Relaxed structures: P42/nmc Zn3P2(001) on P4mm BaTiO3(100)

1 cell of Zn3P2(001) on 4 of BaTiO3(100), with [010] along [010]; the film is strained by +1.0% and −0.5% in the plane and −0.2% along its normal. The learned potential PET-MAD placed the film on the substrate, for up to three pairs of terminations. DFT then relaxed up to 6 Å on each side of the interface, with the rest of the substrate held and the rest of the film rigid, and the same atoms of each slab alone.

The interface (20 Ba, 60 O, 32 P, 20 Ti and 48 Zn atoms), relaxed in r2SCAN+rVV10:
180
Lattice="7.9523 0 0 0 8.0758 0 0 0 57.6" pbc="T T F"
O 0.096 1.929 6.795
O 4.073 1.929 6.795
O 2.035 3.887 6.817
O 6.011 3.887 6.817
O 0.096 5.967 6.795
O 4.073 5.967 6.795
O 2.035 7.925 6.817
O 6.011 7.925 6.817
Ti 1.912 2.096 6.927
Ti 5.888 2.096 6.927
Ti 1.912 6.134 6.927
Ti 5.888 6.134 6.927
Ba 3.957 0.009 8.728
Ba 7.934 0.009 8.728
Ba 3.957 4.047 8.728
Ba 7.934 4.047 8.728
O 2.011 1.966 8.807
O 5.987 1.966 8.807
O 2.011 6.004 8.807
O 5.987 6.004 8.807
O 0.048 1.962 10.795
O 4.024 1.962 10.795
Ti 1.919 2.101 10.812
Ti 5.895 2.101 10.812
O 2.007 3.935 10.797
O 5.984 3.935 10.797
O 0.048 6 10.795
O 4.024 6 10.795
Ti 1.919 6.139 10.812
Ti 5.895 6.139 10.812
O 2.007 7.973 10.797
O 5.984 7.973 10.797
Ba 0 0.013 12.781
Ba 3.976 0.013 12.781
O 1.988 1.974 12.781
O 5.964 1.974 12.781
Ba 0 4.051 12.781
Ba 3.976 4.051 12.781
O 1.988 6.012 12.781
O 5.964 6.012 12.781
O 0 1.974 14.769
O 3.976 1.974 14.769
Ti 1.988 2.087 14.769
Ti 5.964 2.087 14.769
O 1.988 3.953 14.769
O 5.964 3.953 14.769
O 0 6.012 14.769
O 3.976 6.012 14.769
Ti 1.988 6.125 14.769
Ti 5.964 6.125 14.769
O 1.988 7.991 14.769
O 5.964 7.991 14.769
Ba 0 0.013 16.757
Ba 3.976 0.013 16.757
O 1.988 1.974 16.757
O 5.964 1.974 16.757
Ba 0 4.051 16.757
Ba 3.976 4.051 16.757
O 1.988 6.012 16.757
O 5.964 6.012 16.757
O 0 1.974 18.745
O 3.976 1.974 18.745
Ti 1.988 2.087 18.745
Ti 5.964 2.087 18.745
O 1.988 3.953 18.745
O 5.964 3.953 18.745
O 0 6.012 18.745
O 3.976 6.012 18.745
Ti 1.988 6.125 18.745
Ti 5.964 6.125 18.745
O 1.988 7.991 18.745
O 5.964 7.991 18.745
Ba 3.971 0.028 20.717
Ba 7.947 0.027 20.717
O 1.991 1.97 20.701
O 5.966 1.97 20.701
Ba 3.972 4.031 20.716
Ba 7.948 4.032 20.717
O 1.991 6.014 20.745
O 5.973 6.014 20.745
O 0.009 1.985 22.713
O 3.985 1.986 22.717
O 1.994 3.979 22.75
O 5.971 3.98 22.749
O 4.001 6.015 22.744
Ti 1.947 6.109 22.716
Ti 5.919 6.109 22.716
Ti 1.974 2.081 22.766
Ti 5.954 2.081 22.766
O 0.025 6.016 22.764
O 1.994 7.989 22.752
O 5.969 7.989 22.752
O 1.991 1.969 24.622
O 5.973 1.969 24.622
Ba 3.968 0.055 24.667
Ba 7.944 0.051 24.672
Ba 3.971 4.004 24.669
Ba 7.946 4.011 24.677
O 2.023 6 24.693
O 5.959 6 24.694
Zn 2.013 6.061 26.634
Zn 5.944 6.063 26.634
P 0.003 6.094 27.591
P 3.979 6.091 27.679
Zn 0.001 4.479 29.279
Zn 0.011 7.707 29.28
Zn 3.979 4.543 29.475
Zn 3.981 7.64 29.472
P 1.955 0.106 30.401
P 6.013 0.08 30.402
P 1.947 4.028 30.406
P 6.008 4.002 30.399
Zn 2.182 6.105 31.608
Zn 5.777 6.08 31.605
Zn 5.694 2.039 31.66
Zn 2.263 2.068 31.664
Zn 0.006 0.065 32.142
Zn 7.947 4.045 32.143
P 0.003 6.093 33.203
P 3.982 6.088 33.169
P 3.981 2.05 33.283
P 0.004 2.055 33.3
Zn 3.967 0 34.378
Zn 3.994 4.1 34.38
Zn 1.749 6.058 34.748
Zn 6.211 6.132 34.75
Zn 1.757 2.029 34.868
Zn 6.204 2.082 34.87
P 2.002 8.038 36.048
P 5.894 0.026 36.056
P 2.067 4.086 36.052
P 5.961 4.152 36.05
Zn 7.93 0.294 37.25
Zn 0.035 3.821 37.249
Zn 3.942 0.302 37.374
Zn 4.019 3.813 37.373
Zn 2.033 6.083 37.706
Zn 5.939 6.106 37.708
P 0.01 2.058 38.81
P 0.01 6.095 38.821
P 3.985 2.059 38.928
P 3.985 6.094 38.94
Zn 6.008 2.042 40.04
Zn 1.963 2.069 40.042
Zn 7.92 4.334 40.372
Zn 0.045 7.847 40.379
Zn 3.951 4.331 40.5
Zn 4.008 7.856 40.502
P 6.045 0.045 41.696
P 1.984 0.113 41.703
P 5.979 3.997 41.698
P 1.917 4.062 41.698
Zn 2.221 6.119 42.886
Zn 5.731 6.063 42.88
Zn 5.723 2.017 42.997
Zn 2.233 2.092 43.006
Zn 0.013 0.066 43.375
Zn 7.938 4.042 43.372
P 0.003 6.091 44.468
P 3.979 6.087 44.457
P 3.981 2.05 44.568
P 0.002 2.055 44.579
Zn 3.976 -0.001 45.617
Zn 3.988 4.1 45.612
Zn 1.808 2.044 46.123
Zn 6.152 2.073 46.125
Zn 1.733 6.083 46.086
Zn 6.225 6.118 46.085
P 5.885 0.012 47.342
P 2.065 4.11 47.337
P 5.899 4.144 47.343
P 2.068 8.055 47.343
Zn 0.004 0.415 48.204
Zn 0.003 3.708 48.218
Zn 3.973 0.452 48.539
Zn 3.985 3.717 48.529
P 0.009 2.055 49.919
P 3.984 2.103 50.227
Zn 6.03 1.941 50.85
Zn 1.94 1.951 50.855

The strained slab of P42/nmc Zn3P2(001) alone (32 P and 48 Zn atoms), relaxed in r2SCAN+rVV10:
80
Lattice="7.9523 0 0 0 8.0758 0 0 0 38.4" pbc="T T F"
Zn 2.052 5.988 7.198
Zn 5.911 5.995 7.196
P 0.006 6.131 7.815
P 3.981 6.072 8.126
Zn 0.001 4.498 9.522
Zn 0.012 7.74 9.533
Zn 3.978 7.712 9.84
Zn 3.976 4.465 9.862
P 1.926 0.1 10.73
P 6.041 0.07 10.726
P 1.906 4.037 10.733
P 6.045 4.009 10.722
Zn 2.167 6.104 11.938
Zn 5.787 6.076 11.932
Zn 5.719 2.039 11.986
Zn 2.228 2.072 11.998
Zn 7.949 0.056 12.475
Zn 7.939 4.033 12.468
P 0.002 6.082 13.529
P 3.981 6.085 13.483
P 0.003 2.045 13.631
P 3.981 2.047 13.6
Zn 3.994 4.097 14.697
Zn 3.967 8.073 14.695
Zn 1.749 6.055 15.065
Zn 6.211 6.129 15.067
Zn 1.757 2.026 15.185
Zn 6.204 2.079 15.187
P 5.894 0.024 16.373
P 2.067 4.084 16.369
P 5.961 4.149 16.367
P 2.002 8.035 16.365
Zn 7.93 0.291 17.567
Zn 0.035 3.819 17.566
Zn 3.942 0.299 17.692
Zn 4.019 3.81 17.69
Zn 2.032 6.081 18.024
Zn 5.939 6.103 18.026
P 0.01 2.055 19.127
P 0.01 6.093 19.138
P 3.985 2.056 19.245
P 3.985 6.092 19.257
Zn 6.008 2.039 20.357
Zn 1.963 2.067 20.359
Zn 7.92 4.332 20.69
Zn 0.045 7.844 20.696
Zn 3.951 4.328 20.817
Zn 4.007 7.853 20.819
P 6.045 0.042 22.013
P 1.984 0.11 22.02
P 5.979 3.994 22.015
P 1.917 4.059 22.015
Zn 2.221 6.116 23.203
Zn 5.731 6.06 23.197
Zn 5.722 2.015 23.314
Zn 2.233 2.089 23.323
Zn 0.013 0.063 23.692
Zn 7.938 4.039 23.689
P 0.002 6.089 24.785
P 3.979 6.085 24.774
P 3.981 2.047 24.885
P 0.002 2.052 24.896
Zn 3.988 4.097 25.929
Zn 3.976 8.073 25.934
Zn 1.808 2.041 26.44
Zn 6.152 2.07 26.442
Zn 1.733 6.08 26.403
Zn 6.225 6.115 26.402
P 5.885 0.009 27.659
P 2.064 4.107 27.654
P 5.899 4.141 27.66
P 2.068 8.052 27.66
Zn 0.003 0.413 28.521
Zn 0.003 3.705 28.535
Zn 3.984 3.714 28.846
Zn 3.973 0.449 28.856
P 0.009 2.053 30.236
P 3.984 2.1 30.544
Zn 1.94 1.948 31.172
Zn 6.03 1.938 31.167

The interface (20 Ba, 60 O, 32 P, 20 Ti and 48 Zn atoms), relaxed in r2SCAN+rVV10:
180
Lattice="7.9523 0 0 0 8.0758 0 0 0 57.6" pbc="T T F"
O 1.981 1.968 6.846
O 5.957 1.968 6.846
O 1.981 6.006 6.846
O 5.957 6.006 6.846
Ba 0.01 0.02 6.891
Ba 3.986 0.02 6.891
Ba 0.01 4.058 6.891
Ba 3.986 4.058 6.891
Ti 2.004 2.074 8.739
Ti 5.98 2.074 8.739
O 1.986 3.969 8.749
O 5.962 3.969 8.749
Ti 2.004 6.112 8.739
Ti 5.98 6.112 8.739
O 1.986 8.007 8.749
O 5.962 8.007 8.749
O 3.968 1.98 8.757
O 7.944 1.98 8.757
O 3.968 6.018 8.757
O 7.944 6.018 8.757
Ba 0.004 0.014 10.796
Ba 3.98 0.014 10.796
O 1.986 1.972 10.786
O 5.962 1.972 10.786
Ba 0.004 4.052 10.796
Ba 3.98 4.052 10.796
O 1.986 6.01 10.786
O 5.962 6.01 10.786
O 0 1.974 12.757
O 3.976 1.974 12.757
Ti 1.988 2.087 12.757
Ti 5.964 2.087 12.757
O 1.988 3.953 12.757
O 5.964 3.953 12.757
O 0 6.012 12.757
O 3.976 6.012 12.757
Ti 1.988 6.125 12.757
Ti 5.964 6.125 12.757
O 1.988 7.991 12.757
O 5.964 7.991 12.757
Ba 0 0.013 14.745
Ba 3.976 0.013 14.745
O 1.988 1.974 14.745
O 5.964 1.974 14.745
Ba 0 4.051 14.745
Ba 3.976 4.051 14.745
O 1.988 6.012 14.745
O 5.964 6.012 14.745
O 0 1.974 16.733
O 3.976 1.974 16.733
Ti 1.988 2.087 16.733
Ti 5.964 2.087 16.733
O 1.988 3.953 16.733
O 5.964 3.953 16.733
O 0 6.012 16.733
O 3.976 6.012 16.733
Ti 1.988 6.125 16.733
Ti 5.964 6.125 16.733
O 1.988 7.991 16.733
O 5.964 7.991 16.733
Ba 0 0.013 18.721
Ba 3.976 0.013 18.721
O 1.988 1.974 18.721
O 5.964 1.974 18.721
Ba 0 4.051 18.721
Ba 3.976 4.051 18.721
O 1.988 6.012 18.721
O 5.964 6.012 18.721
O 0.034 1.966 20.716
O 4.009 1.966 20.717
Ti 1.945 2.095 20.684
Ti 5.921 2.094 20.696
O 2.002 3.939 20.708
O 5.978 3.939 20.709
O 0.034 6.001 20.71
O 4.009 6.001 20.71
Ti 1.943 6.13 20.671
Ti 5.919 6.129 20.67
O 2.001 7.974 20.708
O 5.977 7.972 20.709
O 2.003 1.968 22.716
O 5.978 1.966 22.721
Ba 3.977 4.046 22.744
Ba 7.947 4.045 22.744
O 2.005 5.987 22.703
O 5.982 5.983 22.703
Ba 3.967 8.073 22.745
Ba 7.939 8.074 22.744
Ti 2 2.123 24.607
Ti 5.976 2.119 24.64
Ti 1.914 6.131 24.568
Ti 5.891 6.13 24.569
O 0.026 1.909 24.677
O 3.988 1.91 24.678
O 2.016 3.887 24.686
O 5.992 3.881 24.698
O 0.076 5.956 24.705
O 4.053 5.956 24.705
O 2.015 7.917 24.657
O 5.991 7.913 24.651
Zn 0.041 1.427 26.58
Zn 3.965 1.431 26.582
P 5.979 1.553 27.5
P 2.002 1.527 27.606
Zn 5.987 3.193 29.14
Zn 5.977 7.956 29.13
Zn 2.005 3.124 29.317
Zn 2.004 7.998 29.324
P 4.037 3.593 30.308
P 7.932 3.62 30.307
P 4.036 7.525 30.303
P 7.92 7.551 30.309
Zn 0.22 1.547 31.488
Zn 3.79 1.522 31.486
Zn 0.29 5.586 31.545
Zn 3.718 5.556 31.542
Zn 5.984 3.575 32.023
Zn 5.974 7.555 32.032
P 2.006 1.527 33.075
P 5.98 1.529 33.105
P 2.006 5.565 33.175
P 5.981 5.564 33.204
Zn 1.992 3.515 34.27
Zn 2.019 7.615 34.272
Zn 7.726 1.497 34.64
Zn 4.236 1.571 34.642
Zn 7.734 5.544 34.76
Zn 4.228 5.597 34.762
P 0.027 3.477 35.94
P 3.919 3.542 35.948
P 0.092 7.601 35.944
P 3.986 7.667 35.942
Zn 5.955 3.809 37.142
Zn 6.012 7.337 37.141
Zn 1.967 3.817 37.266
Zn 2.044 7.328 37.265
Zn 0.057 1.523 37.598
Zn 3.964 1.545 37.6
P 5.987 1.535 38.713
P 5.987 5.573 38.702
P 2.01 1.534 38.831
P 2.01 5.574 38.82
Zn 4.033 5.557 39.931
Zn 7.94 5.584 39.934
Zn 6.022 3.286 40.271
Zn 5.945 7.849 40.264
Zn 2.032 3.295 40.394
Zn 1.976 7.846 40.392
P 0.009 3.628 41.595
P 4.069 3.56 41.588
P 4.004 7.512 41.59
P 7.894 7.577 41.59
Zn 3.756 1.502 42.772
Zn 0.246 1.558 42.778
Zn 3.747 5.532 42.889
Zn 0.258 5.607 42.898
Zn 5.99 3.581 43.267
Zn 5.963 7.557 43.264
P 2.004 1.527 44.349
P 5.98 1.531 44.36
P 2.006 5.565 44.46
P 5.979 5.57 44.471
Zn 2.001 3.515 45.509
Zn 2.013 7.615 45.504
Zn 7.711 1.522 45.978
Zn 4.25 1.558 45.977
Zn 4.177 5.588 46.017
Zn 7.785 5.559 46.015
P 0.092 3.494 47.235
P 3.91 3.527 47.234
P 0.089 7.625 47.229
P 3.924 7.659 47.235
Zn 5.981 3.931 48.096
Zn 5.98 7.223 48.11
Zn 1.998 3.967 48.431
Zn 2.009 7.232 48.421
P 5.986 5.57 49.811
P 2.009 5.618 50.119
Zn 4.055 5.456 50.742
Zn 7.917 5.466 50.747

The interface (20 Ba, 60 O, 32 P, 20 Ti and 48 Zn atoms), relaxed in r2SCAN+rVV10:
180
Lattice="7.9523 0 0 0 8.0758 0 0 0 56" pbc="T T F"
O 0.096 1.929 6.532
O 4.073 1.929 6.532
O 0.096 5.967 6.532
O 4.073 5.967 6.532
O 2.035 3.887 6.554
O 6.011 3.887 6.554
O 2.035 7.925 6.554
O 6.011 7.925 6.554
Ti 1.912 2.096 6.664
Ti 5.888 2.096 6.664
Ti 1.912 6.134 6.664
Ti 5.888 6.134 6.664
Ba 3.957 0.009 8.465
Ba 7.934 0.009 8.465
O 2.011 1.966 8.544
O 5.987 1.966 8.544
Ba 3.957 4.047 8.465
Ba 7.934 4.047 8.465
O 2.011 6.004 8.544
O 5.987 6.004 8.544
O 0.048 1.962 10.532
O 4.024 1.962 10.532
Ti 1.919 2.101 10.549
Ti 5.895 2.101 10.549
O 2.007 3.935 10.534
O 5.984 3.935 10.534
O 0.048 6 10.532
O 4.024 6 10.532
Ti 1.919 6.139 10.549
Ti 5.895 6.139 10.549
O 2.007 7.973 10.534
O 5.984 7.973 10.534
Ba 0 0.013 12.518
Ba 3.976 0.013 12.518
O 1.988 1.974 12.518
O 5.964 1.974 12.518
Ba 0 4.051 12.518
Ba 3.976 4.051 12.518
O 1.988 6.012 12.518
O 5.964 6.012 12.518
O 0 1.974 14.506
O 3.976 1.974 14.506
Ti 1.988 2.087 14.506
Ti 5.964 2.087 14.506
O 1.988 3.953 14.506
O 5.964 3.953 14.506
O 0 6.012 14.506
O 3.976 6.012 14.506
Ti 1.988 6.125 14.506
Ti 5.964 6.125 14.506
O 1.988 7.991 14.506
O 5.964 7.991 14.506
Ba 0 0.013 16.494
Ba 3.976 0.013 16.494
O 1.988 1.974 16.494
O 5.964 1.974 16.494
Ba 0 4.051 16.494
Ba 3.976 4.051 16.494
O 1.988 6.012 16.494
O 5.964 6.012 16.494
O 0 1.974 18.482
O 3.976 1.974 18.482
Ti 1.988 2.087 18.482
Ti 5.964 2.087 18.482
O 1.988 3.953 18.482
O 5.964 3.953 18.482
O 0 6.012 18.482
O 3.976 6.012 18.482
Ti 1.988 6.125 18.482
Ti 5.964 6.125 18.482
O 1.988 7.991 18.482
O 5.964 7.991 18.482
O 5.965 1.958 20.436
O 5.965 6.004 20.444
Ba 4.001 0.045 20.471
Ba 7.926 0.045 20.471
O 1.989 1.978 20.453
Ba 3.999 4.007 20.465
Ba 7.928 4.007 20.465
O 1.989 6.011 20.5
Ti 1.986 6.09 22.325
O 5.965 3.948 22.429
O 0.008 1.986 22.488
O 3.976 1.986 22.487
Ti 5.958 2.083 22.537
O 0.06 5.998 22.547
O 3.921 5.998 22.549
Ti 5.96 6.086 22.511
O 1.99 7.948 22.537
O 5.965 7.994 22.517
Ti 1.982 2.086 22.564
O 1.99 4.019 22.599
O 5.968 5.856 24.288
O 1.992 1.926 24.378
O 5.966 2.026 24.398
Ba 4.009 0.03 24.462
Ba 7.916 0.028 24.46
Ba 4.004 4.025 24.511
Ba 7.921 4.024 24.509
O 1.988 6.102 24.917
P 1.985 6.04 26.558
P 5.957 6.749 26.998
Zn 0.212 6.842 27.818
Zn 3.752 6.841 27.829
Zn 1.984 4.029 27.907
Zn 1.981 1.614 28.2
Zn 5.961 5.081 28.665
Zn 5.957 0.196 28.834
P 0.183 0.52 29.544
P 3.782 0.538 29.544
P 0.131 4.581 29.467
P 3.835 4.6 29.47
Zn 4.234 2.616 30.694
Zn 7.679 2.6 30.688
Zn 7.805 6.539 30.886
Zn 4.11 6.566 30.889
Zn 1.985 4.574 31.179
Zn 1.978 0.524 31.27
P 5.96 2.535 32.289
P 1.982 2.567 32.351
P 1.981 6.57 32.419
P 5.96 6.577 32.411
Zn 5.973 0.552 33.508
Zn 5.945 4.528 33.506
Zn 3.728 2.51 33.876
Zn 0.237 2.584 33.878
Zn 0.23 6.61 33.998
Zn 3.735 6.557 33.996
P 4.045 0.538 35.18
P 7.939 0.604 35.178
P 3.981 4.49 35.176
P 7.873 4.554 35.184
Zn 2.013 0.273 36.377
Zn 1.956 4.822 36.378
Zn 5.997 0.265 36.501
Zn 5.921 4.829 36.502
Zn 4.011 2.535 36.834
Zn 7.917 2.558 36.837
P 1.988 2.547 37.949
P 1.989 6.585 37.938
P 5.964 2.546 38.068
P 5.963 6.587 38.056
Zn 0.034 6.57 39.168
Zn 3.941 6.597 39.17
Zn 1.946 0.786 39.501
Zn 2.023 4.299 39.507
Zn 5.93 0.783 39.628
Zn 5.986 4.308 39.63
P 0.005 0.449 40.826
P 3.895 0.514 40.826
P 0.071 4.573 40.824
P 3.962 4.641 40.831
Zn 7.71 2.515 42.008
Zn 4.199 2.571 42.014
Zn 7.701 6.545 42.125
Zn 4.211 6.62 42.134
Zn 1.964 0.494 42.5
Zn 1.991 4.594 42.503
P 1.981 2.543 43.596
P 5.957 2.539 43.585
P 1.98 6.583 43.707
P 5.96 6.577 43.696
Zn 5.918 0.546 44.719
Zn 5.917 4.534 44.796
Zn 0.191 2.594 45.166
Zn 3.741 2.581 45.186
Zn 0.213 6.523 45.27
Zn 3.694 6.523 45.317
P 4.017 0.505 46.436
P 7.911 0.508 46.401
P 4.051 4.546 46.514
P 7.849 4.559 46.499
Zn 1.968 1.112 47.327
Zn 1.963 4.064 47.387
Zn 5.988 0.963 47.581
Zn 5.96 3.994 47.751
Zn 3.963 1.641 48.945
Zn 0.011 1.708 49.014
P 2.003 2.649 49.254
P 5.945 2.489 49.547

The strained slab of P42/nmc Zn3P2(001) alone (32 P and 48 Zn atoms), relaxed in r2SCAN+rVV10:
80
Lattice="7.9523 0 0 0 8.0758 0 0 0 38.4" pbc="T T F"
P 2.086 6.519 7.66
Zn 7.921 5.981 7.846
P 5.834 6.629 7.908
Zn 3.96 5.471 8.387
Zn 1.985 8.023 9.466
Zn 1.833 5.032 9.611
Zn 6.058 5.168 9.85
Zn 5.963 8.056 9.777
P 0.075 0.453 10.701
P 3.896 0.525 10.672
P 3.932 4.556 10.734
P 0.021 4.453 10.848
Zn 4.253 2.501 11.851
Zn 7.734 2.395 11.96
Zn 4.198 6.631 12.004
Zn 7.763 6.561 12.043
Zn 2.037 0.518 12.406
Zn 1.982 4.584 12.5
P 1.993 2.535 13.534
P 5.941 2.505 13.495
P 5.963 6.547 13.602
P 2.001 6.604 13.61
Zn 5.976 0.521 14.699
Zn 5.948 4.497 14.697
Zn 3.731 2.479 15.067
Zn 0.24 2.554 15.069
Zn 3.738 6.526 15.187
Zn 0.233 6.58 15.189
P 4.049 0.508 16.371
P 7.942 0.574 16.369
P 3.984 4.46 16.367
P 7.876 4.524 16.375
Zn 2.016 0.243 17.569
Zn 1.959 4.792 17.569
Zn 6 0.235 17.692
Zn 5.924 4.799 17.694
Zn 4.014 2.505 18.026
Zn 7.92 2.527 18.028
P 1.992 2.517 19.14
P 1.992 6.555 19.129
P 5.967 6.556 19.247
P 5.967 2.516 19.259
Zn 0.037 6.54 20.359
Zn 3.945 6.567 20.361
Zn 1.949 0.756 20.692
Zn 2.026 4.269 20.698
Zn 5.933 0.752 20.819
Zn 5.989 4.278 20.821
P 0.008 0.419 22.017
P 3.898 0.484 22.017
P 0.074 4.542 22.015
P 3.965 4.61 22.022
Zn 4.202 2.541 23.205
Zn 7.713 2.484 23.199
Zn 7.704 6.515 23.317
Zn 4.214 6.589 23.325
Zn 1.967 0.464 23.692
Zn 1.995 4.563 23.694
P 1.984 2.513 24.788
P 5.96 2.509 24.776
P 5.963 6.547 24.887
P 1.984 6.552 24.898
Zn 5.921 0.516 25.91
Zn 5.92 4.504 25.987
Zn 0.194 2.564 26.357
Zn 3.744 2.55 26.377
Zn 0.216 6.493 26.462
Zn 3.697 6.492 26.509
P 4.02 0.475 27.627
P 7.914 0.478 27.593
P 4.054 4.516 27.705
P 7.852 4.528 27.69
Zn 1.971 1.081 28.518
Zn 1.967 4.033 28.578
Zn 5.992 0.932 28.772
Zn 5.963 3.963 28.942
Zn 3.966 1.61 30.136
Zn 0.014 1.677 30.205
P 2.006 2.618 30.445
P 5.949 2.458 30.739
